Relaxed structures from a DFT study of Mn on Ga's site at the Ga core of the 30° Shockley partial in GaAs (F-43m)

They can include metastable forms and reference structures, such as a clean host or a free molecule. Learned potentials proposed many of the starting structures, and made any amorphous part.

The defect in the perfect supercell (As288Ga287Mn, charge -1, net moment 5 μB), relaxed in r2SCAN:
576
Lattice="20.8284 -19.6372 0 20.8284 19.6372 0 0 0 16.0337" pbc="T T T"
As 20.826 -17.184 0
Ga 23.139 -16.366 0
As 16.199 -13.907 0
As 23.139 -13.911 0
Ga 18.512 -13.09 0
Ga 25.453 -13.093 0
As 11.571 -10.635 0
As 18.512 -10.635 0
As 25.452 -10.639 0.001
Ga 13.884 -9.816 0
Ga 20.827 -9.818 0
As 13.885 -7.362 0
As 20.825 -7.364 0
As 27.751 -7.366 0.01
Ga 9.256 -6.544 0
Ga 16.199 -6.543 0
Ga 23.141 -6.547 0
As 9.256 -4.09 0
As 16.2 -4.089 0
As 23.145 -4.092 0
Ga 4.625 -3.273 0
Ga 11.57 -3.27 0
Ga 18.515 -3.272 0
As 4.627 -0.819 0
As 11.571 -0.816 0
As 18.516 -0.818 -0.001
As 25.461 -0.822 -0.001
As 32.394 -0.8 0.011
As 39.341 -0.821 -0.001
Ga 6.941 0.001 0
Ga 13.885 0.004 0
Ga 20.831 -0.001 -0.001
As 6.942 2.455 0
As 13.886 2.457 -0.001
As 20.83 2.454 -0.001
As 27.773 2.452 0
As 34.714 2.459 0.001
Ga 9.257 3.277 0
Ga 16.201 3.276 -0.001
Ga 23.145 3.271 -0.001
Ga 30.086 3.274 0
Ga 37.027 3.275 0
As 9.258 5.729 -0.001
As 23.144 5.726 -0.001
As 30.085 5.729 0
Ga 18.513 6.549 0
Ga 25.458 6.544 0
Ga 32.399 6.547 0
Ga 11.572 6.561 -0.002
As 25.458 8.999 0
Ga 13.899 9.836 0.019
Ga 20.825 9.818 0
Ga 27.77 9.819 0
As 13.902 12.261 0.019
As 27.771 12.274 0
Ga 16.188 13.072 0.019
Ga 23.14 13.089 -0.001
As 23.14 15.545 -0.001
Ga 18.5 16.357 -0.001
Ga 20.823 19.634 0
Ga 19.668 -16.366 2.004
As 19.668 -13.91 2.005
As 26.614 -13.909 2.004
Ga 15.041 -13.089 2.005
Ga 21.982 -13.092 2.005
As 15.041 -10.634 2.005
As 21.982 -10.638 2.005
As 28.931 -10.635 2.001
Ga 10.413 -9.817 2.004
Ga 17.355 -9.817 2.004
Ga 24.297 -9.82 2.005
As 10.414 -7.362 2.004
As 17.355 -7.362 2.004
As 24.29 -7.366 2.008
As 31.249 -7.36 1.992
Ga 33.583 -6.565 1.996
Ga 12.727 -6.543 2.004
Ga 19.67 -6.545 2.004
Ga 26.604 -6.549 2.008
As 5.785 -4.091 2.004
As 12.728 -4.089 2.004
As 19.672 -4.091 2.004
As 26.617 -4.093 2.004
As 33.555 -4.1 1.993
Ga 8.098 -3.272 2.004
Ga 15.043 -3.27 2.004
Ga 21.988 -3.274 2.003
Ga 28.939 -3.282 1.994
Ga 35.866 -3.283 1.996
As 1.156 -0.819 2.004
As 8.099 -0.818 2.004
As 15.043 -0.816 2.004
As 21.988 -0.82 2.003
As 28.93 -0.823 2.004
As 35.869 -0.823 2.002
Ga 3.469 0 2.004
Ga 10.413 0.003 2.004
Ga 17.358 0.001 2.003
Ga 24.304 -0.003 2.003
Ga 31.241 0.009 2.009
Ga 38.181 -0.004 2.002
As 3.47 2.454 2.004
As 10.414 2.455 2.004
As 17.358 2.454 2.003
As 24.302 2.452 2.003
As 31.24 2.463 2.008
As 38.183 2.453 2.004
Ga 5.784 3.274 2.004
Ga 12.728 3.278 2.003
Ga 19.673 3.273 2.003
Ga 26.617 3.27 2.004
Ga 33.557 3.274 2.005
As 12.729 5.729 2.002
As 19.673 5.727 2.003
As 26.615 5.725 2.004
As 33.556 5.73 2.005
Ga 8.101 6.55 2.002
Ga 15.049 6.538 2.01
Ga 21.986 6.545 2.004
Ga 28.928 6.546 2.004
As 15.051 8.983 2.012
As 21.987 8.999 2.003
As 28.928 9.001 2.004
Ga 10.421 9.825 1.995
Ga 17.358 9.818 2.006
Ga 24.3 9.818 2.004
As 17.376 12.271 2.012
As 24.301 12.272 2.003
Ga 19.68 13.088 2.01
Ga 26.613 13.092 2.004
As 19.67 15.544 2.002
Ga 21.981 16.362 2.004
As 20.826 -17.184 4.008
Ga 23.14 -16.365 4.008
As 16.198 -13.91 4.009
As 23.141 -13.91 4.008
Ga 18.511 -13.091 4.009
Ga 25.456 -13.091 4.008
As 11.57 -10.635 4.009
As 18.512 -10.636 4.009
As 25.457 -10.637 4.008
Ga 13.884 -9.816 4.008
Ga 20.826 -9.819 4.009
Ga 27.775 -9.819 4.006
As 13.884 -7.362 4.008
As 20.824 -7.364 4.01
As 27.773 -7.364 4.006
Ga 30.095 -6.552 3.998
Ga 9.257 -6.544 4.008
Ga 16.198 -6.543 4.008
Ga 23.139 -6.547 4.011
As 9.257 -4.09 4.008
As 16.2 -4.089 4.008
As 23.144 -4.092 4.009
As 30.089 -4.095 4.005
As 37.027 -4.094 4.005
Ga 4.627 -3.273 4.008
Ga 11.57 -3.27 4.008
Ga 18.515 -3.273 4.008
Ga 25.462 -3.276 4.007
Ga 32.408 -3.282 3.998
As 4.628 -0.818 4.008
As 11.571 -0.817 4.008
As 18.516 -0.819 4.007
As 25.459 -0.821 4.008
As 32.4 -0.822 4.007
As 39.34 -0.821 4.008
Ga 6.941 0.002 4.008
Ga 13.886 0.003 4.008
Ga 20.831 -0.001 4.007
Ga 27.775 -0.005 4.008
Ga 34.714 -0.005 4.006
As 6.943 2.456 4.008
As 13.886 2.456 4.008
As 20.831 2.453 4.007
As 27.772 2.452 4.009
As 34.713 2.452 4.008
Ga 9.257 3.277 4.008
Ga 16.204 3.268 4.011
Ga 23.145 3.271 4.007
Ga 30.085 3.276 4.011
Ga 37.026 3.271 4.008
As 9.258 5.729 4.007
As 16.206 5.718 4.012
As 23.145 5.725 4.007
As 30.084 5.731 4.01
Ga 18.518 6.544 4.009
Ga 25.458 6.544 4.008
Ga 32.399 6.547 4.009
Ga 11.574 6.551 4.006
As 11.573 9.002 4.005
As 18.52 8.997 4.009
As 25.459 8.999 4.008
Ga 13.891 9.817 4.007
Ga 20.832 9.816 4.009
Ga 27.771 9.82 4.008
As 13.889 12.271 4.017
As 20.84 12.271 4.012
As 27.773 12.274 4.007
Ga 16.203 13.086 4.007
Ga 23.149 13.09 4.011
As 23.143 15.545 4.008
Ga 18.51 16.359 4.007
Ga 20.824 19.635 4.008
Ga 19.668 -16.366 6.013
As 19.669 -13.91 6.013
As 26.614 -13.909 6.012
Ga 15.041 -13.091 6.013
Ga 21.984 -13.092 6.013
As 15.04 -10.636 6.013
As 21.984 -10.637 6.013
As 28.931 -10.635 6.012
Ga 10.413 -9.817 6.013
Ga 17.354 -9.817 6.013
Ga 24.3 -9.819 6.012
As 10.414 -7.362 6.013
As 17.353 -7.362 6.013
As 24.3 -7.364 6.013
As 31.244 -7.363 6.012
Ga 33.563 -6.551 6.01
Ga 12.727 -6.543 6.013
Ga 19.667 -6.545 6.013
Ga 26.619 -6.549 6.012
As 5.786 -4.091 6.013
As 12.728 -4.089 6.013
As 19.671 -4.091 6.013
As 26.618 -4.094 6.012
As 33.556 -4.094 6.012
Ga 8.099 -3.271 6.013
Ga 15.042 -3.271 6.013
Ga 21.988 -3.274 6.012
Ga 28.937 -3.281 6.012
Ga 35.871 -3.281 6.012
As 1.156 -0.819 6.013
As 8.1 -0.817 6.013
As 15.043 -0.817 6.013
As 21.987 -0.819 6.012
As 28.931 -0.823 6.012
As 35.87 -0.822 6.013
Ga 3.469 0 6.013
Ga 10.414 0.003 6.013
Ga 17.36 -0.004 6.013
Ga 24.302 -0.002 6.012
Ga 31.247 -0.006 6.012
Ga 38.182 -0.004 6.013
As 17.362 2.448 6.013
As 3.47 2.454 6.013
As 10.415 2.457 6.012
As 24.301 2.453 6.012
As 31.242 2.452 6.013
As 38.183 2.453 6.013
Ga 5.785 3.274 6.012
Ga 12.73 3.276 6.012
Ga 19.675 3.271 6.013
Ga 26.616 3.27 6.013
Ga 33.556 3.271 6.013
As 12.73 5.729 6.012
As 19.676 5.724 6.012
As 26.615 5.726 6.013
As 33.555 5.727 6.013
Ga 8.102 6.549 6.012
Ga 15.046 6.545 6.012
Ga 21.989 6.543 6.013
Ga 28.927 6.549 6.013
As 15.047 8.996 6.011
As 21.991 8.997 6.013
As 28.927 9.003 6.013
Ga 10.421 9.82 6.012
Ga 17.36 9.817 6.011
Ga 24.303 9.817 6.013
As 17.362 12.271 6.011
As 24.308 12.272 6.013
Ga 19.674 13.088 6.012
Ga 26.618 13.092 6.013
As 19.671 15.544 6.012
Ga 21.983 16.362 6.013
As 20.826 -17.184 8.017
Ga 23.14 -16.365 8.017
As 16.197 -13.909 8.017
As 23.141 -13.91 8.017
Ga 18.511 -13.091 8.016
Ga 25.456 -13.091 8.017
As 11.57 -10.635 8.017
As 18.511 -10.636 8.016
As 25.457 -10.637 8.017
Ga 13.884 -9.816 8.017
Ga 20.826 -9.819 8.016
Ga 27.774 -9.818 8.019
As 13.883 -7.362 8.017
As 20.823 -7.364 8.015
As 27.773 -7.364 8.017
Ga 30.095 -6.553 8.026
Ga 9.257 -6.544 8.017
Ga 16.197 -6.543 8.017
Ga 23.138 -6.547 8.013
As 9.257 -4.09 8.017
As 16.199 -4.089 8.017
As 23.144 -4.092 8.016
As 30.09 -4.095 8.019
As 37.026 -4.095 8.019
Ga 4.627 -3.273 8.017
Ga 11.57 -3.27 8.017
Ga 18.515 -3.273 8.017
Ga 25.462 -3.276 8.017
Ga 32.408 -3.282 8.026
As 4.628 -0.818 8.017
As 11.571 -0.817 8.017
As 18.516 -0.82 8.018
As 25.459 -0.82 8.016
As 32.4 -0.822 8.017
As 39.34 -0.821 8.018
Ga 6.942 0.002 8.017
Ga 13.886 0.003 8.017
Ga 20.831 -0.001 8.017
Ga 27.775 -0.005 8.017
Ga 34.714 -0.005 8.019
As 6.943 2.456 8.017
As 13.886 2.456 8.017
As 20.831 2.453 8.018
As 27.772 2.452 8.016
As 34.713 2.453 8.017
Ga 9.257 3.277 8.017
Ga 16.203 3.268 8.014
Ga 23.145 3.271 8.018
Ga 30.085 3.276 8.014
Ga 37.026 3.272 8.017
As 9.258 5.73 8.017
As 16.206 5.718 8.012
As 23.145 5.725 8.018
As 30.084 5.731 8.015
Ga 18.517 6.544 8.015
Ga 25.458 6.544 8.017
Ga 32.399 6.547 8.016
Ga 11.574 6.551 8.018
As 11.573 9.003 8.019
As 18.519 8.997 8.015
As 25.459 8.999 8.018
Ga 13.892 9.818 8.016
Ga 20.831 9.816 8.015
Ga 27.771 9.82 8.018
As 13.888 12.271 8.005
As 20.84 12.271 8.012
As 27.773 12.274 8.018
Ga 16.203 13.085 8.016
Ga 23.149 13.09 8.015
As 23.143 15.545 8.017
Ga 18.51 16.359 8.018
Ga 20.824 19.635 8.017
Ga 19.668 -16.366 10.021
As 19.668 -13.91 10.021
As 26.614 -13.909 10.021
Ga 15.041 -13.089 10.021
Ga 21.982 -13.092 10.021
As 15.041 -10.634 10.021
As 21.981 -10.638 10.02
As 28.931 -10.635 10.023
Ga 10.413 -9.817 10.021
Ga 17.355 -9.817 10.021
Ga 24.297 -9.82 10.02
As 10.414 -7.362 10.022
As 17.355 -7.362 10.021
As 24.289 -7.366 10.017
As 31.249 -7.359 10.031
Ga 33.584 -6.566 10.026
Ga 12.727 -6.543 10.021
Ga 19.67 -6.545 10.021
Ga 26.603 -6.549 10.016
As 5.784 -4.091 10.021
As 12.728 -4.089 10.021
As 19.672 -4.091 10.021
As 26.617 -4.093 10.02
As 33.554 -4.1 10.031
Ga 8.098 -3.272 10.021
Ga 15.042 -3.27 10.021
Ga 21.988 -3.274 10.021
Ga 28.939 -3.282 10.03
Ga 35.865 -3.283 10.029
As 1.156 -0.819 10.021
As 8.099 -0.818 10.021
As 15.043 -0.816 10.021
As 21.988 -0.82 10.021
As 28.93 -0.822 10.02
As 35.869 -0.823 10.023
Ga 3.469 0 10.021
Ga 10.413 0.003 10.021
Ga 17.358 0.001 10.022
Ga 24.304 -0.003 10.022
Ga 31.241 0.009 10.015
Ga 38.181 -0.004 10.023
As 3.47 2.454 10.021
As 10.414 2.456 10.021
As 17.358 2.454 10.022
As 24.302 2.452 10.021
As 31.24 2.463 10.017
As 38.183 2.453 10.021
Ga 5.785 3.274 10.021
Ga 12.728 3.278 10.021
Ga 19.673 3.273 10.021
Ga 26.617 3.27 10.021
Ga 33.557 3.275 10.02
As 12.729 5.729 10.022
As 19.673 5.727 10.022
As 26.615 5.726 10.021
As 33.556 5.73 10.02
Ga 15.049 6.537 10.014
Ga 21.987 6.545 10.021
Ga 28.928 6.547 10.021
Ga 8.101 6.55 10.022
As 15.051 8.982 10.011
As 21.987 8.999 10.022
As 28.928 9.002 10.021
Ga 10.42 9.826 10.029
Ga 17.358 9.818 10.017
Ga 24.3 9.818 10.021
As 17.377 12.271 10.011
As 24.301 12.272 10.022
Ga 19.681 13.088 10.014
Ga 26.613 13.092 10.022
As 19.67 15.544 10.022
Ga 21.981 16.363 10.021
As 20.826 -17.184 12.025
Ga 23.139 -16.366 12.025
As 16.198 -13.907 12.025
As 23.139 -13.911 12.025
Ga 18.512 -13.09 12.025
Ga 25.453 -13.093 12.024
As 11.571 -10.635 12.025
As 18.512 -10.635 12.025
As 25.452 -10.639 12.024
Ga 13.884 -9.816 12.025
Ga 20.826 -9.818 12.025
Ga 27.767 -9.819 12.026
As 13.884 -7.361 12.025
As 20.825 -7.364 12.025
As 27.752 -7.365 12.014
Ga 30.073 -6.565 12.045
Ga 9.256 -6.544 12.025
Ga 16.198 -6.543 12.025
Ga 23.14 -6.547 12.025
As 9.256 -4.09 12.025
As 16.2 -4.089 12.025
As 23.144 -4.093 12.025
As 30.097 -4.1 12.027
As 37.02 -4.1 12.032
Ga 4.625 -3.273 12.025
Ga 11.57 -3.27 12.025
Ga 18.515 -3.272 12.025
Ga 25.462 -3.278 12.026
Ga 32.413 -3.255 12.045
As 4.627 -0.819 12.025
As 11.571 -0.816 12.025
As 18.515 -0.818 12.025
As 25.461 -0.822 12.025
As 32.394 -0.801 12.014
As 39.341 -0.821 12.026
Ga 6.941 0.001 12.025
Ga 13.885 0.004 12.025
Ga 20.831 -0.001 12.025
Ga 27.778 -0.005 12.026
Ga 34.712 0.002 12.027
As 6.942 2.455 12.025
As 13.886 2.458 12.026
As 20.83 2.454 12.025
As 27.773 2.452 12.025
As 34.714 2.459 12.024
Ga 9.257 3.277 12.025
Ga 16.201 3.276 12.026
Ga 23.145 3.271 12.025
Ga 30.086 3.275 12.025
Ga 37.027 3.275 12.025
As 9.258 5.729 12.026
As 16.2 5.728 12.026
As 23.144 5.726 12.025
As 30.085 5.73 12.025
Ga 18.513 6.549 12.025
Ga 25.458 6.545 12.025
Ga 32.399 6.547 12.025
Ga 11.572 6.562 12.026
As 11.576 9.01 12.032
As 18.513 9.001 12.026
As 25.458 8.999 12.026
Ga 13.9 9.834 12.003
Ga 20.825 9.818 12.025
Ga 27.77 9.819 12.025
As 13.904 12.26 12.002
As 20.828 12.273 12.027
As 27.771 12.274 12.026
Ga 16.19 13.072 12.004
Ga 23.14 13.089 12.026
As 23.14 15.544 12.026
Ga 18.499 16.357 12.026
Ga 20.824 19.634 12.025
Ga 19.672 -16.36 14.029
As 19.671 -13.906 14.029
As 26.605 -13.918 14.029
Ga 15.041 -13.089 14.029
Ga 21.984 -13.09 14.029
As 28.914 -10.655 14.029
As 15.041 -10.634 14.03
As 21.983 -10.636 14.029
Ga 10.413 -9.817 14.03
Ga 17.355 -9.817 14.029
Ga 24.298 -9.819 14.029
Ga 31.216 -9.804 14.029
As 10.414 -7.362 14.03
As 17.355 -7.362 14.029
As 24.295 -7.365 14.029
As 31.208 -7.378 14.029
Ga 26.612 -6.552 14.029
Ga 12.727 -6.543 14.03
Ga 19.669 -6.545 14.029
Mn 33.553 -6.543 14.027
As 5.784 -4.091 14.03
As 12.728 -4.089 14.029
As 19.672 -4.091 14.029
As 26.619 -4.095 14.029
As 33.558 -4.054 14.03
Ga 8.098 -3.271 14.03
Ga 15.042 -3.27 14.029
Ga 21.988 -3.275 14.029
Ga 28.941 -3.283 14.028
Ga 35.849 -3.254 14.029
As 1.153 -0.822 14.03
As 8.099 -0.817 14.029
As 15.043 -0.816 14.029
As 21.988 -0.82 14.029
As 28.933 -0.823 14.029
As 35.883 -0.799 14.029
Ga 3.466 -0.003 14.03
Ga 10.413 0.004 14.029
Ga 17.358 0.001 14.029
Ga 24.304 -0.003 14.029
Ga 31.247 0.002 14.029
Ga 38.19 0.01 14.029
As 3.466 2.45 14.029
As 10.415 2.457 14.029
As 17.359 2.454 14.029
As 24.302 2.452 14.029
As 31.242 2.459 14.029
As 38.189 2.464 14.029
Ga 5.78 3.268 14.029
Ga 12.729 3.281 14.029
Ga 19.673 3.274 14.029
Ga 26.617 3.271 14.029
Ga 33.556 3.274 14.029
As 12.729 5.733 14.029
As 19.672 5.728 14.029
As 26.615 5.726 14.029
As 33.556 5.73 14.029
Ga 8.09 6.537 14.029
Ga 21.985 6.546 14.029
Ga 28.928 6.547 14.029
Ga 15.043 6.56 14.029
As 15.035 9.008 14.029
As 21.985 9 14.029
As 28.928 9.002 14.03
Ga 17.347 9.825 14.028
Ga 24.298 9.818 14.03
As 17.347 12.277 14.029
As 24.301 12.272 14.03
Ga 19.658 13.086 14.029
Ga 26.613 13.092 14.03
As 19.666 15.543 14.029
Ga 21.977 16.36 14.03
Ga 27.768 -9.819 16.031
Ga 30.072 -6.565 16.013
As 30.097 -4.1 16.031
As 37.021 -4.1 16.025
Ga 25.463 -3.278 16.032
Ga 32.413 -3.254 16.013
Ga 27.777 -0.005 16.032
Ga 34.713 0.002 16.031
As 16.2 5.728 16.031
As 11.576 9.01 16.025
As 18.512 9.002 16.031
As 20.828 12.273 16.032
